Relaxed structures from a DFT study of one Xe atom in hydrogenated amorphous silicon carbide (SiC:H) with 42% H (modelled as Si40C44H60)

They can include metastable forms, forms that only their symmetry keeps from distorting, and reference structures, such as a clean host or a free molecule. Many lattices were held, and may come from another functional. Learned potentials proposed many of the starting structures, and made any amorphous part.

A cell of the film with one added Xe (44 C, 60 H, 40 Si and 1 Xe atoms), relaxed in r2SCAN+rVV10:
145
Lattice="11.5108 0.0147 0.3365 0.017 11.3964 0.351 0.337 0.3487 11.2962" pbc="T T T"
C 2.784 0.731 0.318
H 0.66 6.457 0.272
H 7.405 1.257 0.358
Si 1.05 1.423 0.478
H 10.553 3.651 0.54
H 2.64 4.182 0.485
H 6.62 8.039 0.503
C 3.658 3.792 0.599
H 8.875 6.214 0.577
C 8.002 0.503 0.917
C 11.101 0.282 1.02
Si 10.341 8.061 0.96
H 5.341 10.141 1.098
Si 9.594 1.451 1.268
H 6.859 5.398 1.45
C 9.406 6.558 1.475
H 3.881 3.73 1.669
H 10.139 5.77 1.708
Si 1.69 8.891 1.705
C 0.974 2.478 2.041
H 1.657 3.334 2.076
C 5.24 10.503 2.128
H 1.921 5.687 2.232
Si 6.706 0.167 2.281
H 4.726 6.68 2.279
Si 3.551 11.405 2.263
H 7.769 4.276 2.442
H 6.7 8.447 2.366
C 11.243 8.875 2.435
H 6.183 1.555 2.491
H 11.479 2.897 2.539
C 7.16 5.189 2.486
H 9.604 1.915 2.686
Si 2.331 7.031 2.714
H 8.285 8.993 2.765
Si 8.291 6.64 2.928
C 2.762 9.844 2.932
Si 11.019 10.648 2.882
H 6.255 4.96 3.042
H 3.77 2.24 3.091
C 4.201 7.186 3.104
C 7.48 8.321 3.125
Si 4.434 9.104 3.209
C 3.342 1.248 3.282
H 9.639 10.797 3.396
Si 1.496 1.445 3.564
H 11.457 5.004 3.794
C 0.647 11.147 4.026
H 3.837 0.859 4.179
C 1.249 7.715 4.193
Si 10.891 8.078 4.202
H 4.14 4.789 4.308
H 1.92 5.057 4.321
C 9.411 6.651 4.432
C 7.292 11.027 4.354
Si 1.813 9.673 4.501
H 8.326 11.346 4.491
H 6.666 0.242 4.688
H 0.682 3.423 4.666
H 8.615 3.701 4.716
Si 4.538 6.183 4.692
Si 6.936 9.215 4.715
Si 10.501 5.256 4.912
C 5.088 9.259 4.945
H 10.087 2.768 4.984
H 6.487 4.778 4.957
H 9.799 0.424 5.079
C 1.26 2.592 5.082
H 2.264 3.018 5.228
Si 1.624 6.202 5.207
C 9.559 3.68 5.276
C 6.303 5.775 5.376
H 4.826 8.293 5.407
H 4.532 0.348 5.817
Si 8.019 6.592 5.782
C 10.61 9.154 5.766
Si 11.019 11.029 5.768
C 3.225 6.605 6.073
C 7.59 8.327 6.261
H 6.001 5.549 6.412
C 11.509 5.925 6.404
C 2.534 9.81 6.395
Si 4.413 10.271 6.356
H 8.279 11.486 6.527
Si 0.608 2.121 6.795
H 3.454 5.869 6.861
Si 9.095 9.158 6.891
Si 11.423 7.791 6.986
Si 2.349 8.038 7.012
C 11.556 0.337 7.069
Si 9.224 3.785 7.104
C 8.496 5.549 7.337
C 8.492 10.905 7.427
H 8.168 2.812 7.5
H 5.419 7.154 7.525
Si 0.301 4.911 7.609
H 7.479 5.264 7.644
H 1.754 4.576 7.701
Si 6.413 8.234 7.721
H 3.8 0.397 7.94
H 6.408 1.058 7.942
C 5.516 9.863 7.865
Si 1.542 10.768 7.861
C 10.825 3.345 8.022
C 10.035 8.098 8.22
Si 6.903 11.045 8.425
Si 9.988 11.407 8.425
C 2.854 0.285 8.486
H 4.534 2.8 8.472
Si 2.186 2.039 8.6
Si 8.916 6.731 8.746
C 2.741 7.783 8.821
H 4.883 9.822 8.762
H 2.585 6.709 9.005
H 3.806 7.97 9.003
H 3.54 4.099 9.15
H 11.577 5.779 9.134
C 3.697 3.013 9.15
C 7.367 7.665 9.264
Si 10.427 9.438 9.448
C 0.659 10.05 9.419
C 9.937 0.899 9.681
H 6.665 6.963 9.739
Si 10.704 2.617 9.796
C 0.926 2.013 9.944
H 9.437 5.978 9.918
Xe 6.98 4.093 10.025
Si 1.705 8.684 10.097
C 7.256 10.659 10.202
H 11.496 6.976 10.484
H 4.806 11.043 10.483
Si 7.729 8.901 10.633
Si 3.349 11.171 10.616
H 6.397 11.025 10.766
Si 11.598 11.691 10.781
Si 4.143 2.523 10.947
C 0.516 7.545 10.911
H 5.516 1.958 11.032
C 9.515 9.409 11.113
Si 8.802 11.234 11.055
C 2.794 9.524 11.312
C 10.112 3.337 11.434
H 9.18 3.899 11.465
H 4.661 4.89 11.459
H 3.723 8.943 11.464

A cell of the film with one added Xe (44 C, 60 H, 40 Si and 1 Xe atoms), relaxed in r2SCAN+rVV10:
145
Lattice="11.5108 0.0147 0.3365 0.017 11.3964 0.351 0.337 0.3487 11.2962" pbc="T T T"
C 2.785 0.729 0.338
H 0.661 6.454 0.29
H 7.406 1.252 0.379
Si 1.051 1.421 0.498
H 2.644 4.193 0.486
H 6.621 8.037 0.523
H 10.559 3.646 0.56
C 3.655 3.792 0.618
H 8.871 6.217 0.594
C 8.004 0.499 0.938
C 11.103 0.281 1.04
Si 10.342 8.059 0.98
H 5.343 10.14 1.118
Si 9.595 1.449 1.288
H 6.82 5.428 1.48
C 9.405 6.557 1.492
H 3.859 3.73 1.69
H 10.134 5.765 1.721
Si 1.691 8.889 1.724
C 0.976 2.476 2.061
H 1.658 3.333 2.095
C 5.242 10.501 2.148
Si 6.708 0.165 2.302
H 1.923 5.685 2.252
H 4.727 6.677 2.299
Si 3.553 11.403 2.283
H 7.777 4.285 2.403
H 6.71 8.456 2.384
H 6.186 1.554 2.512
C 7.159 5.189 2.498
C 11.245 8.873 2.454
H 11.481 2.894 2.559
H 9.606 1.913 2.706
Si 2.332 7.029 2.734
H 8.295 8.989 2.794
Si 8.292 6.637 2.947
Si 11.02 10.646 2.901
C 2.764 9.841 2.952
H 3.773 2.237 3.111
H 6.277 4.931 3.078
C 4.202 7.184 3.124
C 7.484 8.32 3.146
Si 4.436 9.102 3.228
C 3.345 1.246 3.301
H 9.641 10.794 3.416
Si 1.498 1.444 3.584
H 11.459 5.003 3.813
C 0.649 11.145 4.045
H 3.839 0.856 4.199
C 1.251 7.713 4.213
Si 10.893 8.076 4.221
H 4.142 4.786 4.328
H 1.921 5.056 4.34
C 7.293 11.025 4.375
C 9.413 6.649 4.451
Si 1.815 9.671 4.52
H 8.327 11.344 4.511
H 6.667 0.24 4.709
H 0.69 3.423 4.687
H 8.617 3.699 4.734
Si 4.54 6.181 4.712
Si 6.937 9.213 4.735
Si 10.503 5.254 4.932
H 10.088 2.765 5.005
H 6.486 4.775 4.983
C 5.089 9.257 4.964
H 9.8 0.423 5.098
C 1.263 2.59 5.103
Si 1.625 6.201 5.227
H 2.269 3.011 5.251
C 9.561 3.678 5.296
C 6.304 5.774 5.398
H 4.827 8.291 5.427
H 4.534 0.346 5.837
Si 8.021 6.591 5.801
C 10.611 9.152 5.785
Si 11.02 11.027 5.787
C 3.227 6.604 6.092
C 7.592 8.325 6.281
H 6.003 5.552 6.435
C 11.51 5.923 6.424
C 2.536 9.808 6.415
Si 4.414 10.269 6.376
H 8.282 11.485 6.546
Si 0.609 2.119 6.815
H 3.457 5.868 6.88
Si 9.097 9.156 6.909
Si 11.425 7.789 7.005
Si 2.351 8.037 7.032
C 11.557 0.335 7.089
Si 9.225 3.784 7.123
C 8.498 5.549 7.355
C 8.494 10.903 7.447
H 8.169 2.812 7.519
H 5.42 7.152 7.546
Si 0.304 4.909 7.628
H 1.756 4.571 7.716
H 7.481 5.265 7.664
Si 6.415 8.232 7.742
C 5.518 9.861 7.884
Si 1.543 10.767 7.881
H 3.802 0.395 7.96
H 6.409 1.056 7.962
C 10.825 3.344 8.043
C 10.037 8.098 8.239
Si 6.905 11.043 8.445
Si 9.989 11.406 8.445
C 2.856 0.283 8.506
H 4.537 2.791 8.494
Si 2.188 2.038 8.62
Si 8.92 6.731 8.765
C 2.741 7.781 8.84
H 4.885 9.82 8.783
H 2.583 6.707 9.024
H 3.807 7.965 9.024
C 3.701 3.01 9.171
H 3.549 4.097 9.168
H 11.585 5.777 9.154
C 7.369 7.663 9.285
C 0.661 10.049 9.439
Si 10.429 9.437 9.468
C 9.939 0.897 9.702
Si 10.704 2.616 9.816
H 6.668 6.96 9.76
H 9.443 5.977 9.935
C 0.927 2.012 9.965
Xe 6.992 4.084 10.046
Si 1.707 8.683 10.117
C 7.259 10.657 10.222
H 11.497 6.975 10.503
H 4.808 11.041 10.503
Si 3.351 11.17 10.636
Si 7.731 8.9 10.654
H 6.399 11.023 10.785
Si 11.599 11.69 10.801
C 0.518 7.543 10.93
Si 4.143 2.522 10.969
H 5.518 1.96 11.06
C 9.517 9.407 11.133
Si 8.804 11.231 11.076
C 2.796 9.523 11.331
C 10.114 3.336 11.455
H 9.185 3.903 11.49
H 4.674 4.882 11.487
H 3.725 8.941 11.484

A cell of the film with one added Xe (44 C, 60 H, 40 Si and 1 Xe atoms), relaxed in r2SCAN+rVV10:
145
Lattice="11.5108 0.0147 0.3365 0.017 11.3964 0.351 0.337 0.3487 11.2962" pbc="T T T"
H 0.696 6.464 0.241
C 2.864 0.791 0.261
H 7.408 1.21 0.328
Si 1.095 1.46 0.415
H 10.184 3.809 0.415
H 6.669 7.978 0.52
C 4.27 3.684 0.642
H 8.97 6.168 0.576
C 8.017 0.472 0.899
H 3.363 4.248 0.884
Si 10.366 8.064 0.941
C 11.133 0.32 0.986
H 5.347 10.158 1.078
Si 9.586 1.47 1.208
H 7.043 5.275 1.352
C 9.461 6.554 1.479
H 4.786 3.432 1.574
Si 1.68 8.934 1.669
H 10.213 5.8 1.758
C 1.028 2.525 1.967
H 1.763 3.342 2
C 5.246 10.519 2.108
H 1.908 5.719 2.16
H 4.7 6.706 2.21
Si 3.566 11.437 2.227
Si 6.726 0.157 2.267
H 11.552 3.001 2.433
C 7.183 5.182 2.437
H 6.689 8.44 2.358
C 11.234 8.91 2.411
H 6.219 1.552 2.48
H 9.619 1.981 2.611
H 7.73 4.24 2.587
Si 2.309 7.062 2.66
H 8.276 9 2.728
Si 11.017 10.685 2.849
H 6.194 5.066 2.875
Si 8.301 6.641 2.899
C 2.759 9.878 2.899
C 4.177 7.22 3.032
H 3.764 2.262 3.078
C 7.485 8.319 3.099
C 3.335 1.269 3.25
Si 4.427 9.122 3.171
H 9.637 10.857 3.352
Si 1.488 1.474 3.515
H 11.397 4.949 3.781
C 0.639 11.172 3.996
H 3.81 0.853 4.147
H 4.142 4.851 4.215
C 1.239 7.726 4.152
Si 10.884 8.094 4.18
H 1.892 5.07 4.254
C 7.294 11.01 4.34
C 9.399 6.656 4.422
Si 1.807 9.692 4.468
H 8.326 11.329 4.492
H 0.596 3.412 4.61
Si 4.523 6.239 4.622
H 6.66 0.218 4.671
H 8.535 3.722 4.741
Si 6.937 9.201 4.697
H 6.508 4.927 4.768
Si 10.46 5.242 4.907
C 5.088 9.225 4.911
C 1.221 2.616 5.026
H 9.996 2.76 4.975
H 9.788 0.425 5.069
H 2.204 3.094 5.153
Si 1.606 6.205 5.158
C 9.485 3.675 5.291
C 6.3 5.872 5.273
H 4.847 8.248 5.359
H 4.481 0.261 5.732
Si 11.018 11.04 5.745
Si 8.003 6.613 5.766
C 10.607 9.162 5.754
Xe 5.452 2.699 5.918
C 3.209 6.606 6.021
H 6.002 5.545 6.28
C 7.589 8.338 6.259
Si 4.402 10.213 6.326
C 11.495 5.92 6.368
C 2.52 9.793 6.373
H 8.257 11.481 6.525
Si 0.604 2.137 6.75
H 3.457 5.859 6.793
Si 9.093 9.159 6.885
C 11.562 0.35 7.042
Si 11.408 7.777 6.963
Si 2.329 8.024 6.985
Si 9.189 3.782 7.125
C 8.436 5.535 7.335
C 8.488 10.901 7.423
H 5.422 7.129 7.49
H 8.166 2.824 7.632
Si 0.291 4.914 7.576
H 1.746 4.599 7.658
H 7.422 5.245 7.673
Si 6.406 8.214 7.714
C 5.51 9.844 7.849
Si 1.556 10.788 7.83
H 3.819 0.431 7.884
C 10.821 3.347 7.986
H 6.428 1.02 8.054
C 10.023 8.069 8.206
C 2.875 0.341 8.44
Si 6.907 11.009 8.441
Si 9.998 11.393 8.399
H 4.364 3.415 8.528
Si 2.187 2.09 8.557
Si 8.891 6.704 8.738
H 4.868 9.812 8.741
C 2.748 7.781 8.791
H 2.595 6.71 8.989
H 3.817 7.968 8.952
H 11.557 5.781 9.102
C 3.54 3.22 9.223
C 7.347 7.628 9.264
Si 10.445 9.422 9.416
C 0.678 10.054 9.381
H 3.08 4.191 9.458
C 9.943 0.872 9.656
Si 10.69 2.601 9.743
H 6.659 6.902 9.732
C 0.921 2.02 9.896
H 9.379 5.918 9.906
Si 1.727 8.699 10.068
C 7.264 10.602 10.209
H 4.824 11.014 10.42
H 5.603 1.937 10.544
H 11.525 6.991 10.461
Si 7.743 8.854 10.635
Si 3.378 11.208 10.568
Si 11.611 11.695 10.75
Si 4.271 2.548 10.846
H 6.406 10.982 10.764
C 0.547 7.556 10.891
Si 8.814 11.199 11.037
C 9.536 9.382 11.082
H 8.904 3.656 11.189
C 9.943 3.318 11.305
C 2.796 9.572 11.279
H 5.266 4.705 11.371
H 3.73 9.004 11.459

A cell of the film with one added Xe (44 C, 60 H, 40 Si and 1 Xe atoms), relaxed in r2SCAN+rVV10:
145
Lattice="11.2553 -0.079 0.1815 -0.0796 11.4437 -0.0946 0.1815 -0.0948 11.2771" pbc="T T T"
C 0.787 2.99 0.049
Si 0.4 6.779 0.037
H 6.093 7.762 0.108
C 2.005 5.885 0.332
C 6.623 2.823 0.374
C 1.691 0.094 0.609
H 9.586 5.565 0.574
H 1.782 8.851 0.682
H 3.251 3.561 0.886
H 2.711 6.451 0.943
Si 7.899 1.587 1.006
Si 1.908 4.177 0.985
H 4.34 10.019 1.004
C 9.37 2.813 1.086
H 4.45 1.7 1.211
H 6.391 3.509 1.203
Si 8.841 7.985 1.164
Si 11.015 11.255 1.205
H 7.622 5.784 1.325
Si 11.005 2.046 1.566
C 10.704 7.644 1.553
C 8.037 9.682 1.627
H 8.987 3.672 1.653
H -0.029 8.619 1.716
H 6.974 9.427 1.761
C 7.842 6.621 2.002
C 4.19 1.426 2.235
Si 2.372 0.748 2.261
H 6.88 6.997 2.359
H 10.688 6.964 2.419
H 5.414 10.396 2.491
C 7.41 0.964 2.775
C 0.867 1.866 2.827
H 4.022 4.202 2.782
C 1.465 4.632 2.777
H 0.409 4.962 2.751
H 8.373 6.218 2.873
Si 5.549 0.359 3.039
H 2.05 5.514 3.048
C 10.438 10.805 2.988
Si 8.497 10.891 3.037
Xe 3.898 7.859 3.326
Si 4.295 2.895 3.429
H 8.566 3.422 3.543
H 9.669 8.156 3.824
H 2.101 10.09 3.786
C 2.015 11.178 3.767
Si 1.437 3.184 3.923
Si 0.366 0.52 4.007
Si 7.55 2.421 3.956
Si 10.153 9.462 4.339
C 5.869 3.12 4.36
H 6.099 5.879 4.369
H 6.987 8.201 4.633
C 2.996 2.467 4.707
C 5.032 0.324 4.869
C 8.639 10.402 4.875
Si 3.156 0.586 5.123
H 9.793 4.696 5.118
H 3.294 5.426 5.148
H 5.215 10.779 5.154
Si 5.74 4.754 5.268
H 0.877 8.577 5.364
Si 5.862 1.79 5.723
C 7.81 1.859 5.73
Si 7.618 9.074 5.664
Si 0.095 3.092 5.755
H 10.223 6.645 5.801
C 11.202 9.009 5.834
C 10.966 1.083 5.931
C 3.955 4.977 5.902
Si 9.103 0.492 6.102
C 9.888 4.166 6.073
H 0.228 9.99 6.207
Si 3.242 3.287 6.339
H 4.414 8.306 6.555
H 6.226 10.955 6.646
Si 8.278 3.451 6.655
H 4.013 5.698 6.721
C 6.817 4.742 6.809
H 10.157 4.924 6.815
Si 10.211 7.705 6.839
C 6.562 9.947 6.836
C 2.573 0.261 6.944
H 2.509 8.986 6.914
C 1.474 3.08 7.104
C 8.408 8.101 7.138
C 4.787 2.361 7.176
Si 1.029 1.224 7.277
H 2.804 7.141 7.514
Si 5.244 8.992 7.576
Si 7.302 6.492 7.737
H 0.181 6.099 7.85
C 8.769 0.044 7.898
Si 2.633 10.096 7.876
H 8.661 2.936 7.994
H 1.253 3.617 8.037
Si 3.978 0.872 8.065
Si 5.785 3.688 8.099
Si 7.873 9.848 8.121
H 7.92 0.688 8.191
H 2.369 5.736 8.419
C 10.975 6.957 8.402
H 10.476 9.779 8.438
C 4.397 10.487 8.41
C 2.726 6.773 8.544
H 9.582 0.338 8.551
C 5.924 7.523 8.641
H 8.398 4.479 8.739
H 6.759 2.905 8.897
C 0.497 0.855 9.065
C 8.204 5.501 9.058
H 3.018 2.67 9.177
Si 4.465 6.531 9.312
Si 1.199 7.697 9.256
H 10.841 1.357 9.437
C 4.819 4.694 9.354
C 1.594 9.558 9.376
H 3.847 4.22 9.516
Si 11.259 10.451 9.509
C 3.306 1.705 9.619
H 10.153 3.071 9.58
Si 9.682 6.353 9.692
C 7.168 9.951 9.929
H 7.572 5.424 9.957
Si 5.357 10.59 10.017
H 9.286 8.611 10.087
Si 7.009 8.115 10.176
H 4.112 1.949 10.316
H 5.353 4.524 10.301
H 5.567 0.565 10.498
Si 1.707 1.37 10.498
C 8.813 7.743 10.542
H 2.615 5.741 10.61
H 4.373 6.903 10.736
H 7.295 3.314 10.868
Si 10.584 3.522 10.931
C 10.497 5.355 11.036
H 4.469 8.614 11.135
Si 2.436 9.861 11.076
C 10.27 10.352 11.077
H 5.87 2.353 11.243
C 4.289 9.692 11.235
H 10.422 9.29 11.294
Si 8.38 10.657 11.297

A cell of the film with one added Xe (44 C, 60 H, 40 Si and 1 Xe atoms), relaxed in r2SCAN+rVV10:
145
Lattice="11.2553 -0.079 0.1815 -0.0796 11.4437 -0.0946 0.1815 -0.0948 11.2771" pbc="T T T"
Si 0.439 6.773 0.042
C 0.783 2.992 0.062
Si 8.264 10.696 0.086
H 6.034 7.87 0.165
C 2.034 5.859 0.324
C 1.717 0.103 0.631
H 9.625 5.57 0.62
H 1.735 8.867 0.694
H 2.749 6.441 0.915
Si 7.981 1.494 0.982
H 3.196 3.502 0.982
Si 1.882 4.173 1.025
H 4.325 9.779 1.026
C 9.375 2.798 1.096
H 4.457 1.736 1.235
Xe 5.644 5.178 1.176
Si 11.042 11.25 1.235
Si 8.928 7.979 1.294
Si 11.015 2.043 1.583
C 10.806 7.657 1.585
H 8.951 3.637 1.663
H 0.093 8.63 1.715
C 8.088 9.658 1.699
H 7.03 9.378 1.825
H 8.258 5.678 2.109
Si 2.389 0.754 2.28
C 4.198 1.438 2.253
C 8.175 6.713 2.45
H 10.821 6.99 2.459
H 5.406 10.39 2.476
H 7.133 6.916 2.687
C 7.404 0.979 2.761
C 0.888 1.879 2.842
C 1.423 4.658 2.806
H 0.36 4.963 2.8
H 3.838 4.164 2.92
Si 5.552 0.354 3.033
C 10.458 10.834 3.024
H 1.995 5.555 3.066
Si 8.518 10.91 3.069
H 8.727 6.778 3.394
Si 4.26 2.874 3.478
H 8.54 3.461 3.525
H 2.115 10.081 3.787
C 2.035 11.173 3.784
Si 7.536 2.448 3.934
Si 1.438 3.196 3.949
H 9.804 8.199 3.885
Si 0.391 0.54 4.032
H 5.996 5.927 4.309
C 5.855 3.145 4.354
Si 10.194 9.519 4.402
C 2.978 2.436 4.748
H 6.965 8.26 4.686
C 5.05 0.326 4.869
C 8.652 10.437 4.905
H 9.827 4.722 5.123
H 3.266 5.39 5.095
Si 3.169 0.573 5.154
Si 5.712 4.799 5.231
H 5.254 10.79 5.162
H 0.897 8.651 5.456
Si 5.872 1.803 5.713
C 7.817 1.893 5.711
Si 7.62 9.127 5.705
Si 0.105 3.111 5.785
H 10.243 6.7 5.839
C 3.925 4.982 5.876
C 11.217 9.076 5.918
C 10.983 1.104 5.958
Si 9.113 0.531 6.121
C 9.901 4.194 6.082
H 0.23 10.047 6.31
Si 3.243 3.287 6.353
Si 8.268 3.498 6.627
H 4.444 8.344 6.579
H 3.95 5.735 6.668
H 6.226 11.006 6.707
C 6.816 4.814 6.751
H 10.162 4.954 6.825
Si 10.212 7.753 6.886
H 2.543 9.035 6.929
C 6.573 10 6.886
C 2.596 0.277 6.98
C 1.484 3.095 7.138
C 4.812 2.365 7.166
C 8.412 8.148 7.168
Si 1.047 1.239 7.305
H 2.772 7.283 7.488
Si 5.262 9.027 7.615
Si 7.314 6.538 7.734
C 8.771 0.094 7.923
H 0.138 6.13 7.913
Si 2.651 10.122 7.914
H 8.612 2.973 7.975
Si 5.765 3.762 8.016
Si 4.003 0.899 8.098
H 1.271 3.63 8.074
H 7.91 0.734 8.193
Si 7.885 9.891 8.17
H 2.338 5.838 8.317
C 2.701 6.861 8.497
C 10.944 6.998 8.459
H 10.451 9.807 8.479
C 4.412 10.51 8.473
H 9.573 0.411 8.58
H 8.465 4.531 8.664
C 5.937 7.542 8.669
H 3.583 4.384 8.825
H 6.757 3.128 8.877
C 8.22 5.525 9.031
C 0.51 0.869 9.092
C 4.592 4.7 9.108
Si 4.433 6.554 9.25
H 3.13 2.727 9.3
Si 1.192 7.729 9.271
C 1.594 9.582 9.389
H 10.864 1.386 9.462
Si 11.264 10.467 9.534
H 10.148 3.087 9.591
C 3.348 1.717 9.667
Si 9.661 6.366 9.749
H 7.546 5.369 9.889
C 7.194 9.964 9.982
H 7.063 1.691 10.125
H 4.748 4.28 10.107
Si 5.341 10.532 10.105
Si 7 8.126 10.243
H 9.262 8.573 10.257
H 4.159 1.857 10.387
Si 1.729 1.382 10.518
H 2.631 5.67 10.598
H 4.356 6.837 10.686
C 8.779 7.693 10.684
H 5.449 0.444 10.755
H 7.413 3.245 10.86
Si 10.585 3.523 10.946
C 7.008 2.252 11.061
C 10.512 5.357 11.062
H 4.345 8.48 11.053
Si 2.426 9.857 11.096
C 10.319 10.306 11.118
C 4.258 9.555 11.243
H 5.957 2.36 11.317
H 10.521 9.247 11.312

A cell of the film with one added Xe (44 C, 60 H, 40 Si and 1 Xe atoms), relaxed in r2SCAN+rVV10:
145
Lattice="11.2553 -0.079 0.1815 -0.0796 11.4437 -0.0946 0.1815 -0.0948 11.2771" pbc="T T T"
C 0.792 3.008 0.046
Si 0.368 6.79 0.013
C 1.985 5.921 0.332
C 6.589 2.838 0.417
C 1.673 0.102 0.592
H 9.557 5.566 0.565
H 3.313 3.595 0.744
H 1.795 8.862 0.672
Si 1.966 4.188 0.94
Si 7.859 1.564 0.985
C 9.347 2.784 1.049
H 2.67 6.5 0.961
H 4.346 10.054 0.972
Si 8.763 7.998 1.085
H 4.459 1.623 1.187
Si 10.999 11.268 1.177
H 6.374 3.492 1.277
H 6.556 7.038 1.446
C 10.641 7.713 1.465
Si 10.998 2.059 1.556
H 8.951 3.653 1.589
H 7.703 5.717 1.596
C 8.012 9.688 1.569
H 11.116 8.667 1.702
H 6.942 9.464 1.71
C 7.543 6.774 1.832
Si 2.358 0.742 2.242
C 4.186 1.362 2.212
H 10.719 7.142 2.393
H 5.321 10.279 2.549
C 7.348 0.868 2.739
H 4.117 4.116 2.683
H 0.756 5.215 2.747
C 0.858 1.885 2.823
C 1.687 4.638 2.764
H 7.481 6.884 2.914
Si 5.512 0.266 3.028
H 2.471 5.357 3.016
C 10.429 10.816 2.962
Si 8.484 10.859 2.999
Si 4.323 2.839 3.393
H 8.642 3.076 3.397
H 2.091 10.074 3.746
C 2.006 11.165 3.74
Xe 9.56 5.343 3.814
H 9.688 8.172 3.787
Si 7.538 2.298 3.924
Si 1.454 3.205 3.904
Si 0.362 0.526 3.99
C 5.893 3.077 4.335
H 6.112 5.855 4.345
Si 10.166 9.468 4.316
H 6.986 8.194 4.601
C 3.006 2.448 4.677
C 8.646 10.387 4.844
C 5.022 0.297 4.864
Si 3.149 0.566 5.103
H 3.32 5.391 5.1
Si 5.763 4.718 5.238
H 5.187 10.752 5.158
H 0.874 8.573 5.366
Si 7.624 9.061 5.632
Si 5.875 1.759 5.713
C 7.831 1.826 5.708
Si 0.135 3.091 5.801
C 11.203 9.017 5.825
C 10.988 1.079 5.916
C 3.977 4.951 5.862
H 10.317 6.63 5.901
Si 9.126 0.474 6.073
H 0.24 10.004 6.182
Si 3.281 3.259 6.309
H 10.098 5.048 6.424
H 4.396 8.352 6.454
H 6.249 10.96 6.596
C 10.005 4.004 6.727
H 4.033 5.683 6.673
Si 8.243 3.368 6.751
C 6.815 4.708 6.799
C 6.568 9.948 6.792
C 2.574 0.237 6.92
Si 10.216 7.733 6.867
H 2.483 8.974 6.906
C 1.559 3.045 7.091
C 8.401 8.085 7.11
C 4.807 2.334 7.157
Si 1.052 1.212 7.263
H 2.741 7.173 7.459
Si 5.23 8.999 7.499
Si 7.286 6.467 7.704
H 10.25 3.986 7.799
H 0.156 6.131 7.842
C 8.792 0.02 7.863
Si 2.624 10.084 7.86
Si 3.975 0.856 8.04
H 1.328 3.608 8.005
H 8.3 2.74 8.094
Si 5.732 3.695 8.102
Si 7.869 9.845 8.079
H 7.942 0.664 8.152
H 2.327 5.764 8.366
C 10.952 6.976 8.421
H 10.491 9.788 8.408
C 4.394 10.472 8.368
H 9.595 0.311 8.528
C 2.681 6.801 8.489
C 5.893 7.521 8.55
H 8.302 4.443 8.792
C 0.5 0.867 9.046
H 6.616 2.969 9.029
C 8.153 5.486 9.065
H 3.038 2.659 9.164
Si 4.42 6.562 9.242
Si 1.178 7.712 9.249
H 3.671 4.304 9.304
C 4.684 4.716 9.271
H 10.842 1.369 9.403
C 1.587 9.57 9.368
Si 11.257 10.465 9.487
C 3.309 1.689 9.601
H 10.159 3.065 9.567
Si 9.646 6.343 9.672
C 7.157 9.969 9.868
H 7.524 5.469 9.97
H 9.261 8.61 10.022
Si 5.356 10.608 9.966
Si 6.973 8.136 10.074
H 4.121 1.92 10.295
H 5.105 4.473 10.258
H 5.587 0.59 10.415
Si 1.705 1.378 10.483
C 8.765 7.751 10.473
H 2.609 5.821 10.615
H 4.337 6.95 10.662
H 7.255 3.36 10.93
Si 10.578 3.52 10.919
C 10.468 5.356 11.025
C 10.247 10.375 11.041
H 4.468 8.657 11.097
Si 2.433 9.876 11.062
H 6.173 7.732 11.236
H 10.385 9.311 11.249
C 4.288 9.734 11.204
Si 8.357 10.667 11.247
H 5.825 2.396 11.285
